Relaxed crystal structures

Zr2WO7 (I4/mcm), relaxed in r2SCAN+rVV10:
{"group": "I4/mcm", "cell": {"a": 6.794, "c": 12.839}, "sites": [["Zr", "8h", 0.1758, 0.6758, 0], ["W", "4b", 0, 0.5, 0.25], ["O", "4c", 0, 0, 0], ["O", "8h", 0.3772, 0.8772, 0], ["O", "16l", 0.1489, 0.6489, 0.1674]]}

Zr2WO7 (C2), relaxed in r2SCAN+rVV10:
{"group": "C2", "cell": {"a": 18.361, "b": 5.7, "c": 4.836, "beta": 102.07}, "sites": [["Zr", "2a", 0, 0, 0], ["Zr", "2b", 0, 0.4959, 0.5], ["Zr", "4c", 0.1503, 0.6612, 0.1116], ["W", "4c", 0.152, 0.1669, 0.6193], ["O", "4c", 0.0488, 0.7008, 0.247], ["O", "4c", 0.0501, 0.1944, 0.3386], ["O", "4c", 0.0978, 0.4286, 0.8067], ["O", "4c", 0.1002, 0.951, 0.8492], ["O", "4c", 0.1775, 0.4071, 0.4085], ["O", "4c", 0.1767, 0.9273, 0.4248], ["O", "4c", 0.2361, 0.1843, 0.8978]]}

Zr2WO7 (P1), relaxed in r2SCAN+rVV10:
{"group": "P1", "cell": {"a": 35.119, "b": 5.158, "c": 5.333, "alpha": 90.46, "beta": 88.29, "gamma": 90.08}, "sites": [["O", "1a", 0.944, 0.19, 0.591], ["O", "1a", 0.9443, 0.3321, 0.0758], ["W", "1a", 0.9536, 1.0425, 0.8773], ["Zr", "1a", 0.9574, 0.5694, 0.3625], ["O", "1a", 0.9802, 0.7286, 0.7108], ["O", "1a", 0.982, 0.8797, 0.1883], ["O", "1a", 0.0084, 0.3912, 0.3733], ["O", "1a", 0.0076, 0.1971, 0.8648], ["Zr", "1a", 0.0346, 0.0813, 0.2072], ["Zr", "1a", 0.0338, 0.511, 0.7129], ["O", "1a", 0.0592, 0.8078, 0.4498], ["O", "1a", 0.0597, 0.7869, 0.9495], ["O", "1a", 0.0751, 0.2954, 0.4815], ["O", "1a", 0.0743, 0.3018, 0.9806], ["Zr", "1a", 0.0994, 1.0101, 0.7129], ["Zr", "1a", 0.0996, 0.5872, 0.2144], ["O", "1a", 0.1296, 0.7193, 0.5375], ["O", "1a", 0.1295, 0.8788, 1.0382], ["O", "1a", 0.1495, 0.3784, 0.206], ["O", "1a", 0.1495, 0.2187, 0.7066], ["Zr", "1a", 0.1796, 0.0879, 1.0298], ["Zr", "1a", 0.1796, 0.5071, 0.5302], ["O", "1a", 0.2047, 0.8045, 0.2662], ["O", "1a", 0.2048, 0.792, 0.7662], ["O", "1a", 0.2195, 0.2919, 0.2911], ["O", "1a", 0.2194, 0.3045, 0.7913], ["Zr", "1a", 0.2446, 1.0081, 0.5273], ["Zr", "1a", 0.2447, 0.5896, 1.027], ["O", "1a", 0.2751, 0.7212, 0.3481], ["O", "1a", 0.275, 0.8749, 0.8477], ["O", "1a", 0.2944, 0.3751, 1.0214], ["O", "1a", 0.2944, 0.2212, 0.5214], ["Zr", "1a", 0.3249, 0.0881, 0.8431], ["Zr", "1a", 0.3248, 0.5072, 0.3427], ["O", "1a", 0.35, 0.8036, 1.0762], ["O", "1a", 0.3504, 0.7935, 0.5759], ["O", "1a", 0.3647, 0.2924, 1.1058], ["O", "1a", 0.3644, 0.3041, 0.6058], ["Zr", "1a", 0.3903, 1.0112, 0.3416], ["Zr", "1a", 0.3901, 0.5885, 0.8383], ["O", "1a", 0.4201, 0.7296, 0.1524], ["O", "1a", 0.4208, 0.8684, 0.6565], ["O", "1a", 0.4393, 0.3605, 0.8514], ["O", "1a", 0.4391, 0.2418, 0.3562], ["Zr", "1a", 0.4709, 0.081, 0.6615], ["Zr", "1a", 0.4689, 0.5113, 0.1598], ["O", "1a", 0.4963, 0.7698, 0.8644], ["O", "1a", 0.4877, 0.8391, 0.3486], ["O", "1a", 0.5111, 0.2636, 0.9349], ["O", "1a", 0.5126, 0.3409, 0.4613], ["Zr", "1a", 0.5334, 0.9677, 0.1536], ["W", "1a", 0.5445, 0.5388, 0.6996], ["O", "1a", 0.5588, 0.6419, 1.0173], ["O", "1a", 0.5536, 0.8216, 0.5229], ["O", "1a", 0.5895, 0.1065, 1.1381], ["O", "1a", 0.5888, 0.3796, 0.6361], ["W", "1a", 0.6372, -0.0107, 0.1484], ["W", "1a", 0.6473, 0.4964, 0.6447], ["O", "1a", 0.6523, 0.2089, 0.3947], ["O", "1a", 0.6524, 0.2735, 0.8952], ["O", "1a", 0.633, 0.7782, 0.8343], ["O", "1a", 0.6316, 0.7046, 0.338], ["O", "1a", 0.6947, 0.9021, 1.0912], ["O", "1a", 0.696, 0.5834, 0.5952], ["W", "1a", 0.7438, -0.0094, 1.1048], ["W", "1a", 0.7528, 0.4785, 0.5992], ["O", "1a", 0.7376, 0.2858, 0.2867], ["O", "1a", 0.7398, 0.2004, 0.7855], ["O", "1a", 0.7584, 0.7072, 0.8516], ["O", "1a", 0.757, 0.7793, 0.3537], ["O", "1a", 0.8011, 0.0854, 1.0578], ["O", "1a", 0.8017, 0.3984, 0.5362], ["W", "1a", 0.8505, -0.0069, 1.0615], ["W", "1a", 0.8571, 0.5074, 0.5604], ["O", "1a", 0.865, 0.2115, 0.3061], ["O", "1a", 0.8634, 0.2786, 0.8056], ["O", "1a", 0.8414, 0.7817, 0.7465], ["O", "1a", 0.8443, 0.7026, 0.2407], ["O", "1a", 0.9078, 0.8965, 0.98], ["O", "1a", 0.9043, 0.6299, 0.5114]]}

Zr2WO7 (P1), relaxed in r2SCAN+rVV10:
{"group": "P1", "cell": {"a": 9.308, "b": 5.223, "c": 5.296, "alpha": 91.22, "beta": 85.58, "gamma": 71.83}, "sites": [["Zr", "1a", 0.14, 0.39, 0.258], ["Zr", "1a", 0.1432, 0.9878, 0.7329], ["Zr", "1a", 0.8345, 0.5901, 0.6999], ["Zr", "1a", 0.8951, 0.0083, 0.2637], ["W", "1a", 0.5198, 0.0176, -0.0373], ["W", "1a", 0.5155, 0.5247, 0.4668], ["O", "1a", 0.0916, 0.7603, 0.0643], ["O", "1a", 0.0306, 0.729, 0.5478], ["O", "1a", 0.9857, 0.2959, 0.9916], ["O", "1a", 0.9914, 0.2433, 0.4871], ["O", "1a", 0.3065, 0.0877, -0.0055], ["O", "1a", 0.329, 0.6531, 0.6322], ["O", "1a", 0.2582, 0.1799, 0.5109], ["O", "1a", 0.748, 0.9391, 0.9699], ["O", "1a", 0.7264, 0.3567, 0.4594], ["O", "1a", 0.7666, 0.8231, 0.4355], ["O", "1a", 0.4878, 0.323, 0.1975], ["O", "1a", 0.5197, 0.1968, 0.689], ["O", "1a", 0.5824, 0.6727, 0.8003], ["O", "1a", 0.5164, 0.8055, 0.2873]]}

Zr2WO7 (C2/m), relaxed in r2SCAN+rVV10:
{"group": "C2/m", "cell": {"a": 21.071, "b": 3.873, "c": 12.133, "beta": 119.52}, "sites": [["W", "2a", 0, 0, 0], ["W", "4i", 0.1827, 0, 0.0049], ["Zr", "4i", 0.1075, 0, 0.367], ["Zr", "4i", 0.2935, 0, 0.373], ["Zr", "4i", 0.922, 0, 0.3685], ["O", "2b", 0, 0.5, 0], ["O", "4i", 0.2083, 0.5, 0.0042], ["O", "4i", 0.1286, 0.5, 0.4251], ["O", "4i", 0.3285, 0.5, 0.4077], ["O", "4i", 0.8933, 0.5, 0.3521], ["O", "4i", 0.1003, 0, 0.0184], ["O", "4i", 0.0391, 0, 0.1737], ["O", "4i", 0.2442, 0, 0.1757], ["O", "4i", 0.8668, 0, 0.1674], ["O", "4i", 0.2005, 0, 0.3655], ["O", "4i", 0.0274, 0, 0.4243]]}

Zr2WO7 (Pc), relaxed in r2SCAN+rVV10:
{"group": "Pn", "cell": {"a": 5.117, "b": 35.067, "c": 5.37, "beta": 90.41}, "sites": [["Zr", "2a", 0.01, 0.0002, 0.525], ["O", "2a", 0.2379, 0.0316, 0.2824], ["O", "2a", 0.2836, 0.0318, 0.7824], ["O", "2a", 0.731, 0.0422, 0.1929], ["O", "2a", 0.7904, 0.0424, 0.6926], ["Zr", "2a", 0.0372, 0.0701, -0.0101], ["Zr", "2a", 0.4823, 0.0703, 0.4904], ["O", "2a", 0.3096, 0.1018, 0.1807], ["O", "2a", 0.2123, 0.1019, 0.6813], ["O", "2a", 0.7169, 0.1172, 0.4438], ["O", "2a", 0.8056, 0.1173, -0.0557], ["Zr", "2a", 0.9776, 0.1493, 0.642], ["Zr", "2a", 0.5445, 0.1491, 0.143], ["O", "2a", 0.2635, 0.1744, 0.413], ["O", "2a", 0.2598, 0.1754, 0.9114], ["O", "2a", 0.7699, 0.1896, 0.3675], ["O", "2a", 0.7503, 0.189, 0.8674], ["Zr", "2a", 0.0418, 0.2152, 0.124], ["Zr", "2a", 0.4755, 0.2158, 0.629], ["O", "2a", 0.3508, 0.2414, 0.2877], ["O", "2a", 0.1613, 0.2421, 0.7775], ["O", "2a", 0.6937, 0.2694, 0.614], ["O", "2a", 0.8389, 0.2676, 0.0913], ["W", "2a", 1.0059, 0.2959, 0.7768], ["Zr", "2a", 0.5307, 0.2928, 0.265], ["O", "2a", 0.1559, 0.3058, 0.4913], ["O", "2a", 0.2949, 0.3054, -0.0252], ["O", "2a", 0.8571, 0.3417, 0.8699], ["O", "2a", 0.5996, 0.3459, 0.395], ["W", "2a", 0.9594, 0.398, 0.9421], ["W", "2a", 0.4728, 0.3932, 0.4427], ["O", "2a", 0.1766, 0.3836, 0.1878], ["O", "2a", 0.2448, 0.385, 0.6865], ["O", "2a", 0.7486, 0.4083, 0.6253], ["O", "2a", 0.6693, 0.4059, 0.1178], ["O", "2a", 0.064, 0.4475, 0.925], ["O", "2a", 0.3587, 0.4476, 0.4059], ["W", "2a", 0.9577, 0.5031, -0.0538], ["O", "2a", 0.7196, 0.4881, 0.6625], ["O", "2a", 0.7094, 0.49, 0.1639]]}

Zr2WO7 (P21), relaxed in r2SCAN+rVV10:
{"group": "P2_1", "cell": {"a": 5.154, "b": 5.111, "c": 36.59, "beta": 91.24}, "sites": [["Zr", "2a", 0.7207, 0.5554, 0.0055], ["Zr", "2a", 0.2055, 0.4734, 0.0673], ["Zr", "2a", 0.6475, 0.9734, 0.0782], ["Zr", "2a", 0.1316, 0.0551, 0.1405], ["Zr", "2a", 0.5779, 0.5533, 0.1506], ["Zr", "2a", 0.0606, 0.4824, 0.2148], ["Zr", "2a", 0.5093, 0.9817, 0.2226], ["Zr", "2a", 0.0239, 0.04, 0.2865], ["W", "2a", 0.5074, 0.5287, 0.3042], ["W", "2a", 0.2117, 0.171, 0.386], ["W", "2a", 0.7019, 0.6722, 0.4022], ["W", "2a", 0.2502, 0.1865, 0.4918], ["O", "2a", 0.0357, 0.3163, 0.0176], ["O", "2a", 0.4212, 0.7677, 0.032], ["O", "2a", 0.5057, 0.2614, 0.0407], ["O", "2a", 0.891, 0.7125, 0.0552], ["O", "2a", 0.9611, 0.2147, 0.0909], ["O", "2a", 0.3501, 0.7603, 0.1042], ["O", "2a", 0.4322, 0.2653, 0.1138], ["O", "2a", 0.8191, 0.8161, 0.128], ["O", "2a", 0.8912, 0.3137, 0.1649], ["O", "2a", 0.2815, 0.7647, 0.1756], ["O", "2a", 0.3608, 0.2638, 0.1878], ["O", "2a", 0.7421, 0.7097, 0.2009], ["O", "2a", 0.8319, 0.2015, 0.2385], ["O", "2a", 0.1875, 0.8132, 0.243], ["O", "2a", 0.2991, 0.3012, 0.2642], ["O", "2a", 0.6834, 0.7418, 0.2739], ["O", "2a", 0.7094, 0.2245, 0.3075], ["O", "2a", 0.2033, 0.7154, 0.3105], ["O", "2a", 0.2224, 0.2364, 0.3376], ["O", "2a", 0.6493, 0.6396, 0.3461], ["O", "2a", 0.3977, 0.4886, 0.4029], ["O", "2a", 0.9124, 0.384, 0.3989], ["O", "2a", 0.007, 0.8857, 0.3857], ["O", "2a", 0.5197, 0.9996, 0.3909], ["O", "2a", 0.2203, 0.1105, 0.4453], ["O", "2a", 0.7364, 0.7429, 0.449], ["O", "2a", 0.9509, 0.9809, 0.5072], ["O", "2a", 0.4442, 0.8716, 0.507]]}

Zr2WO7 (P21/c), relaxed in r2SCAN+rVV10:
{"group": "P2_1/c", "cell": {"a": 8.34, "b": 5.368, "c": 11.103, "beta": 105.31}, "sites": [["Zr", "4e", 0.0835, 0.0336, 0.3747], ["Zr", "4e", 0.1992, 0.532, 0.5852], ["W", "4e", 0.3101, 0.0414, 0.8286], ["O", "4e", 0.0099, 0.249, 0.5239], ["O", "4e", 0.0211, 0.1031, 0.7998], ["O", "4e", 0.222, 0.6065, 0.1744], ["O", "4e", 0.2585, 0.1337, 0.258], ["O", "4e", 0.2695, 0.7317, 0.423], ["O", "4e", 0.2866, 0.2287, 0.9736], ["O", "4e", 0.4751, 0.5436, 0.6505]]}
